Relaxed surfaces of InVO4 (P2/c)

Miller indices refer to the conventional cell with roughly a = 4.8 Å, b = 5.7 Å, c = 5.0 Å, beta = 92.6°. A slab's termination, or an adsorbate's site, needn't be the most stable one. Unless it was free, the lattice is the bulk crystal's, which may come from another functional.

A (010) slab with H added as an adsorbate (1 H, 8 In, 32 O and 8 V atoms), relaxed in r2SCAN with the first 30 atoms held:
49
Lattice="4.5531 4.9383 0 -4.9219 4.9383 0 0 0 24.7339" pbc="T T F"
O 1.4 2.442 5.965
O -1.676 4.966 5.965
O 3.061 4.966 5.965
O 1.215 7.38 5.965
V -2.599 6.173 6.746
V 2.138 6.173 6.746
In -0.138 3.704 7.047
In -0.323 8.642 7.047
O -1.198 2.049 7.684
O -3.816 5.358 7.684
O 0.921 5.358 7.684
O -1.383 6.988 7.684
O 1.121 2.964 8.957
O -1.398 4.443 8.957
O 3.339 4.443 8.957
O 0.937 7.903 8.957
In -0.046 1.235 9.491
In -0.231 6.173 9.491
V -2.507 3.704 10.059
V 2.23 3.704 10.059
O -1.435 2.303 10.595
O -3.579 5.105 10.595
O 1.159 5.105 10.595
O -1.62 7.241 10.595
O 1.251 2.635 11.639
O -1.528 4.772 11.639
O 3.21 4.772 11.639
O 1.067 7.574 11.639
V -2.599 6.173 12.175
V 2.138 6.173 12.175
In -0.125 3.722 12.708
In -0.33 8.628 12.727
O -1.302 1.997 13.289
O -3.728 5.42 13.281
O 1.014 5.456 13.304
O -1.462 6.889 13.289
O 1.025 2.923 14.517
O 3.466 4.446 14.591
O -1.308 4.479 14.578
O 0.844 7.889 14.67
In -0.082 1.248 15.032
In -0.184 6.147 15.15
V 2.223 3.665 15.522
V -2.432 3.657 15.56
O -1.502 2.455 16.286
O 1.307 4.865 16.31
O -3.409 5.099 16.345
O -1.843 7.305 16.313
H -2.836 5.862 16.614

A (010) slab with H added as an adsorbate (1 H, 8 In, 32 O and 8 V atoms, net moment 1 μB), relaxed in r2SCAN with the first 30 atoms held:
49
Lattice="4.5531 4.9383 0 -4.9219 4.9383 0 0 0 24.7339" pbc="T T F"
O 1.4 2.442 5.965
O -1.676 4.966 5.965
O 3.061 4.966 5.965
O 1.215 7.38 5.965
V -2.599 6.173 6.746
V 2.138 6.173 6.746
In -0.138 3.704 7.047
In -0.323 8.642 7.047
O -1.198 2.049 7.684
O -3.816 5.358 7.684
O 0.921 5.358 7.684
O -1.383 6.988 7.684
O 1.121 2.964 8.957
O -1.398 4.443 8.957
O 3.339 4.443 8.957
O 0.937 7.903 8.957
In -0.046 1.235 9.491
In -0.231 6.173 9.491
V -2.507 3.704 10.059
V 2.23 3.704 10.059
O -1.435 2.303 10.595
O -3.579 5.105 10.595
O 1.159 5.105 10.595
O -1.62 7.241 10.595
O 1.251 2.635 11.639
O -1.528 4.772 11.639
O 3.21 4.772 11.639
O 1.067 7.574 11.639
V -2.599 6.173 12.175
V 2.138 6.173 12.175
In -0.093 3.768 12.723
In -0.348 8.573 12.694
O -3.694 5.356 13.262
O -1.494 6.842 13.318
O -1.304 2.138 13.362
O 0.905 5.496 13.4
O 3.42 4.441 14.394
O 0.975 3.004 14.628
In -0.081 1.251 14.782
O 0.889 7.968 14.923
In -0.094 6.156 15.225
O -1.406 4.554 15.358
V 2.29 3.733 15.511
V -2.883 4.066 16.035
O 1.539 5.036 16.326
O -1.684 7.51 16.299
O -3.929 5.342 16.355
O -2.518 3.173 17.516
H 1.352 7.972 18.182

A (010) slab with H added as an adsorbate (1 H, 8 In, 32 O and 8 V atoms, net moment 1 μB), relaxed in r2SCAN with the first 30 atoms held:
49
Lattice="4.5531 4.9383 0 -4.9219 4.9383 0 0 0 24.7339" pbc="T T F"
O 1.4 2.442 5.965
O -1.676 4.966 5.965
O 3.061 4.966 5.965
O 1.215 7.38 5.965
V -2.599 6.173 6.746
V 2.138 6.173 6.746
In -0.138 3.704 7.047
In -0.323 8.642 7.047
O -1.198 2.049 7.684
O -3.816 5.358 7.684
O 0.921 5.358 7.684
O -1.383 6.988 7.684
O 1.121 2.964 8.957
O -1.398 4.443 8.957
O 3.339 4.443 8.957
O 0.937 7.903 8.957
In -0.046 1.235 9.491
In -0.231 6.173 9.491
V -2.507 3.704 10.059
V 2.23 3.704 10.059
O -1.435 2.303 10.595
O -3.579 5.105 10.595
O 1.159 5.105 10.595
O -1.62 7.241 10.595
O 1.251 2.635 11.639
O -1.528 4.772 11.639
O 3.21 4.772 11.639
O 1.067 7.574 11.639
V -2.599 6.173 12.175
V 2.138 6.173 12.175
In -0.196 3.635 12.697
In -0.309 8.71 12.717
O -3.699 5.515 13.336
O -1.499 6.966 13.266
O -1.156 1.893 13.402
O 1.049 5.239 13.365
O 0.928 7.882 14.344
O -1.183 4.372 14.618
In -0.159 6.154 14.778
O 3.441 4.288 14.857
In -0.187 1.163 15.224
V -2.525 3.656 15.474
O 1.018 2.839 15.845
V 2.828 3.337 16.189
O -3.465 4.835 16.229
O -1.757 2.375 16.316
O -1.067 6.931 16.442
H 0.395 3.263 16.455
O 2.784 4.246 17.481

A (010) slab (8 In, 32 O and 8 V atoms), relaxed in HSE06+D4 with the first 30 atoms held:
48
Lattice="4.5531 4.9383 0 -4.9219 4.9383 0 0 0 24.7339" pbc="T T F"
O 1.4 2.442 5.965
O -1.676 4.966 5.965
O 3.061 4.966 5.965
O 1.215 7.38 5.965
V -2.599 6.173 6.746
V 2.138 6.173 6.746
In -0.138 3.704 7.047
In -0.323 8.642 7.047
O -1.198 2.049 7.684
O -3.816 5.358 7.684
O 0.921 5.358 7.684
O -1.383 6.988 7.684
O 1.121 2.964 8.957
O -1.398 4.443 8.957
O 3.339 4.443 8.957
O 0.937 7.903 8.957
In -0.046 1.235 9.491
In -0.231 6.173 9.491
V -2.507 3.704 10.059
V 2.23 3.704 10.059
O -1.435 2.303 10.595
O -3.579 5.105 10.595
O 1.159 5.105 10.595
O -1.62 7.241 10.595
O 1.251 2.635 11.639
O -1.528 4.772 11.639
O 3.21 4.772 11.639
O 1.067 7.574 11.639
V -2.599 6.173 12.175
V 2.138 6.173 12.175
In -0.138 3.704 12.709
In -0.323 8.642 12.709
O -1.317 1.975 13.247
O -3.697 5.432 13.247
O 1.04 5.432 13.247
O -1.501 6.913 13.247
O 1.008 2.884 14.521
O -1.285 4.523 14.521
O 3.453 4.523 14.521
O 0.824 7.822 14.521
In -0.046 1.235 15.139
In -0.231 6.173 15.139
V -2.507 3.704 15.436
V 2.23 3.704 15.436
O -1.597 2.513 16.213
O -3.417 4.894 16.213
O 1.321 4.894 16.213
O -1.782 7.452 16.213

A (010) slab with H added as an adsorbate (1 H, 8 In, 32 O and 8 V atoms, net moment 1 μB), relaxed in HSE06+D4 with the first 30 atoms held:
49
Lattice="4.5531 4.9383 0 -4.9219 4.9383 0 0 0 24.7339" pbc="T T F"
O 1.4 2.442 5.965
O -1.676 4.966 5.965
O 3.061 4.966 5.965
O 1.215 7.38 5.965
V -2.599 6.173 6.746
V 2.138 6.173 6.746
In -0.138 3.704 7.047
In -0.323 8.642 7.047
O -1.198 2.049 7.684
O -3.816 5.358 7.684
O 0.921 5.358 7.684
O -1.383 6.988 7.684
O 1.121 2.964 8.957
O -1.398 4.443 8.957
O 3.339 4.443 8.957
O 0.937 7.903 8.957
In -0.046 1.235 9.491
In -0.231 6.173 9.491
V -2.507 3.704 10.059
V 2.23 3.704 10.059
O -1.435 2.303 10.595
O -3.579 5.105 10.595
O 1.159 5.105 10.595
O -1.62 7.241 10.595
O 1.251 2.635 11.639
O -1.528 4.772 11.639
O 3.21 4.772 11.639
O 1.067 7.574 11.639
V -2.599 6.173 12.175
V 2.138 6.173 12.175
In -0.14 3.721 12.719
In -0.322 8.627 12.724
O -1.315 1.976 13.248
O -3.708 5.424 13.241
O -1.49 6.891 13.241
O 1.042 5.459 13.258
O 1.047 2.906 14.475
O 3.453 4.463 14.535
O -1.24 4.493 14.563
O 0.78 7.856 14.651
In -0.054 1.231 15.039
In -0.2 6.139 15.119
V -2.419 3.591 15.533
V 2.228 3.671 15.454
O -1.422 2.392 16.196
O 1.336 4.851 16.244
O -3.446 5.138 16.236
O -1.854 7.349 16.256
H -2.877 5.879 16.533
